Relaxed structures: P21/c Co2Al9(001) on F-43m SiC(100)

1 cell of Co2Al9(001) on 4 of SiC(100), with [100] along [01-1]; the film is strained by +0.4% and −1.0% in the plane and +0.4% along its normal. The learned potential PET-MAD placed the film on the substrate, for up to three pairs of terminations. DFT then relaxed up to 6 Å on each side of the interface, with the rest of the substrate held and the rest of the film rigid, and the same atoms of each slab alone.

The interface (27 Al, 36 C, 6 Co and 36 Si atoms), relaxed in r2SCAN+rVV10:
105
Lattice="0 6.1523 0 -6.1523 0 0 0 0 46.08" pbc="T T F"
Si -4.624 1.548 7.079
Si -1.548 4.625 7.079
C -4.614 0.67 8.718
C -4.614 2.413 8.722
C -1.538 3.746 8.718
C -1.538 5.489 8.722
Si -3.078 0.002 9.659
Si 0 0.004 9.659
Si -3.076 3.081 9.659
Si -0.002 3.078 9.659
C -2.994 1.541 10.763
C -0.082 1.541 10.764
C -6.071 4.617 10.763
C -3.158 4.617 10.764
Si -4.615 1.541 11.825
Si -1.539 4.617 11.825
Si -1.538 1.54 11.896
Si -4.615 4.616 11.896
C -4.615 0.017 12.945
C -4.615 3.063 12.945
C -1.538 3.093 12.945
C -1.538 6.139 12.945
Si -3.076 0 14.031
Si 0 0 14.031
Si -3.076 3.076 14.031
Si 0 3.076 14.031
C -3.076 1.538 15.118
C 0 1.538 15.118
C -3.076 4.614 15.118
C 0 4.614 15.118
Si -4.614 1.538 16.206
Si -1.538 1.538 16.206
Si -4.614 4.614 16.206
Si -1.538 4.614 16.206
C -4.614 0 17.294
C -1.538 0 17.294
C -4.614 3.076 17.294
C -1.538 3.076 17.294
Si -3.076 0 18.381
Si 0 0 18.381
Si -3.076 3.076 18.381
Si 0 3.076 18.381
C -3.076 1.538 19.469
C 0 1.538 19.469
C -3.076 4.614 19.469
C 0 4.614 19.469
Si -4.614 1.538 20.556
Si -1.538 1.538 20.556
Si -4.614 4.614 20.556
Si -1.538 4.614 20.556
C -4.613 3.078 21.636
C -1.537 3.077 21.649
C -4.613 6.151 21.64
C -1.54 6.15 21.649
Si -6.141 3.079 22.729
Si -3.084 3.085 22.732
Si -6.145 6.143 22.731
Si -3.084 6.149 22.737
C -6.137 1.533 23.803
C -3.089 1.547 23.814
C -6.137 4.609 23.825
C -3.088 4.614 23.829
Si -4.622 1.537 24.921
Si -1.528 1.553 24.863
Si -1.534 4.611 24.894
Si -4.614 4.605 24.953
C -1.516 0.011 25.913
C -4.641 3.059 26.042
C -1.533 3.082 25.956
C -4.596 6.147 26.044
Si -2.995 0.177 26.938
Si -0.042 2.969 27.026
Al -0.08 0.281 27.281
Al -3.045 2.782 27.271
Al -4.287 4.924 28.628
Al -1.551 4.479 28.746
Co -2.658 0.56 29.049
Co -0.437 2.166 29.016
Al -4.585 1.464 29.944
Al -0.724 0.198 30.431
Al -2.2 2.505 30.5
Al -5.731 3.869 30.485
Al -3.181 5.221 30.994
Co -0.085 2.015 31.847
Al -4.113 2.972 32.482
Al -1.131 4.089 32.575
Al -5.233 0.025 32.703
Al -2.14 1.052 32.793
Co -3.175 5.107 33.37
Al -0.068 2.006 34.414
Al -2.527 3.17 34.706
Al -4.931 4.382 34.758
Al -1.198 5.59 34.758
Al -3.668 0.634 35.163
Co -0.564 3.68 36.116
Al -1.516 1.556 36.766
Al -4.637 2.618 36.764
Al -2.668 4.611 36.931
Al -5.751 5.753 36.957
Co -3.619 0.571 37.71
Al -0.535 3.651 38.54
Al -2.994 2.531 38.943
Al -5.518 1.266 39.035
Al -1.667 6.147 38.99
Al -4.256 4.838 39.085

The strained slab of P21/c Co2Al9(001) alone (27 Al and 6 Co atoms), relaxed in r2SCAN+rVV10:
33
Lattice="0 6.1523 0 -6.1523 0 0 0 0 25.6" pbc="T T F"
Co -5.826 3.62 7.175
Al -1.145 1.913 7.292
Al -4.142 2.125 7.309
Al -1.395 5.047 7.534
Al -4.329 5.269 7.583
Co -2.731 0.608 8.397
Al -5.774 3.708 9.471
Al -2.099 2.516 9.807
Al -0.797 0.159 9.899
Al -4.417 1.251 9.91
Al -3.14 5.035 10.172
Co -0.091 2.007 11.229
Al -4.17 3.112 11.757
Al -1.055 4.147 11.778
Al -2.22 1.081 12.085
Al -5.265 6.116 12.098
Co -3.147 5.097 12.664
Al -0.041 1.996 13.709
Al -2.499 3.16 14
Al -4.904 4.372 14.052
Al -1.171 5.58 14.052
Al -3.641 0.624 14.458
Co -0.536 3.67 15.41
Al -1.489 1.547 16.06
Al -4.61 2.608 16.058
Al -2.641 4.601 16.225
Al -5.724 5.743 16.252
Co -3.592 0.561 17.004
Al -0.507 3.641 17.834
Al -2.967 2.522 18.237
Al -5.491 1.256 18.329
Al -1.64 6.137 18.284
Al -4.229 4.828 18.379

The interface (27 Al, 36 C, 6 Co and 36 Si atoms), relaxed in r2SCAN+rVV10:
105
Lattice="0 6.1523 0 -6.1523 0 0 0 0 46.08" pbc="T T F"
Si -4.624 1.548 6.814
Si -1.548 4.625 6.814
C -4.614 0.67 8.454
C -4.614 2.413 8.457
C -1.538 3.746 8.454
C -1.538 5.489 8.457
Si -3.078 0.002 9.395
Si 0 0.004 9.394
Si -3.076 3.081 9.394
Si -0.002 3.078 9.395
C -2.994 1.541 10.498
C -0.082 1.541 10.5
C -6.071 4.617 10.498
C -3.158 4.617 10.5
Si -4.615 1.541 11.561
Si -1.538 1.54 11.631
Si -4.615 4.616 11.631
Si -1.539 4.617 11.561
C -4.615 0.017 12.681
C -4.615 3.063 12.681
C -1.538 3.093 12.681
C -1.538 6.139 12.681
Si -3.076 0 13.767
Si 0 0 13.767
Si -3.076 3.076 13.767
Si 0 3.076 13.767
C -3.076 1.538 14.854
C 0 1.538 14.854
C -3.076 4.614 14.854
C 0 4.614 14.854
Si -4.614 1.538 15.942
Si -1.538 1.538 15.942
Si -4.614 4.614 15.942
Si -1.538 4.614 15.942
C -4.614 0 17.029
C -1.538 0 17.029
C -4.614 3.076 17.029
C -1.538 3.076 17.029
Si -3.076 0 18.117
Si 0 0 18.117
Si -3.076 3.076 18.117
Si 0 3.076 18.117
C -3.076 1.538 19.204
C 0 1.538 19.204
C -3.076 4.614 19.204
C 0 4.614 19.204
Si -4.614 1.538 20.292
Si -1.538 1.538 20.292
Si -4.614 4.614 20.292
Si -1.538 4.614 20.292
C -4.623 3.077 21.381
C -1.54 3.077 21.379
C -4.619 6.148 21.384
C -1.541 6.149 21.381
Si -3.081 3.075 22.46
Si -0.009 3.078 22.479
Si -3.078 6.144 22.47
Si -0.007 6.145 22.476
C -3.083 1.542 23.539
C -0.013 1.53 23.558
C -3.08 4.598 23.557
C -0.013 4.616 23.585
Si -4.614 1.535 24.63
Si -1.562 1.534 24.64
Si -4.605 4.606 24.662
Si -1.568 4.603 24.679
C -4.587 0.005 25.708
C -1.633 0.01 25.729
C -4.611 3.06 25.721
C -1.544 3.049 25.758
Si -6.141 2.958 26.713
Si -3.124 0.119 26.819
Al -0.039 0.051 26.792
Al -3.091 2.938 27.005
Al -5.504 1.639 28.724
Al -5.893 4.434 28.728
Al -3.111 4.927 28.809
Co -3.209 1.209 29.143
Al -1.62 2.885 29.854
Al -1.219 0.119 29.97
Al -4.168 3.193 30.494
Al -4.767 6.092 30.6
Co -0.082 4.268 31.108
Al -3.09 1.173 32.093
Al -5.866 2.225 32.392
Al -2.009 3.633 32.44
Al -0.78 5.927 32.567
Al -4.57 4.647 32.877
Co -1.518 1.594 33.887
Al -3.656 2.519 34.433
Al -2.57 5.641 34.43
Al -0.582 3.688 34.743
Al -5.668 0.572 34.781
Co -4.593 4.623 35.302
Al -1.473 1.572 36.331
Al -2.73 3.941 36.626
Al -3.825 0.246 36.682
Al -5.11 2.598 36.695
Al -0.136 5.105 37.033
Co -3.184 1.993 38.111
Al -1.736 0.338 38.894
Al -1.369 3.28 38.901
Al -4.416 3.698 39.127
Al -4.804 0.691 39.194
Co -0.035 5.07 39.322

The strained slab of P21/c Co2Al9(001) alone (27 Al and 6 Co atoms), relaxed in r2SCAN+rVV10:
33
Lattice="0 6.1523 0 -6.1523 0 0 0 0 25.6" pbc="T T F"
Al -1.225 0.458 7.182
Al -3.81 5.339 7.246
Al -5.127 1.729 7.326
Al -2.548 3.09 7.278
Al -0.059 4.187 7.745
Co -3.139 1.112 8.516
Al -1.023 2.051 9.344
Al -2.169 5.142 9.343
Al -5.195 0.1 9.506
Al -4.117 3.198 9.506
Co -0.084 4.16 10.171
Al -3.185 1.058 11.118
Al -1.984 3.517 11.54
Al -5.74 2.185 11.582
Al -0.787 5.924 11.553
Al -4.554 4.65 11.876
Co -1.517 1.534 12.939
Al -3.656 2.459 13.485
Al -2.57 5.581 13.482
Al -5.667 0.512 13.832
Al -0.582 3.628 13.794
Co -4.593 4.564 14.354
Al -1.473 1.512 15.382
Al -3.824 0.186 15.733
Al -5.11 2.538 15.747
Al -2.729 3.881 15.677
Al -0.136 5.045 16.085
Co -3.184 1.933 17.162
Al -1.736 0.278 17.946
Al -1.369 3.22 17.952
Al -4.804 0.631 18.245
Al -4.416 3.638 18.179
Co -0.034 5.01 18.373
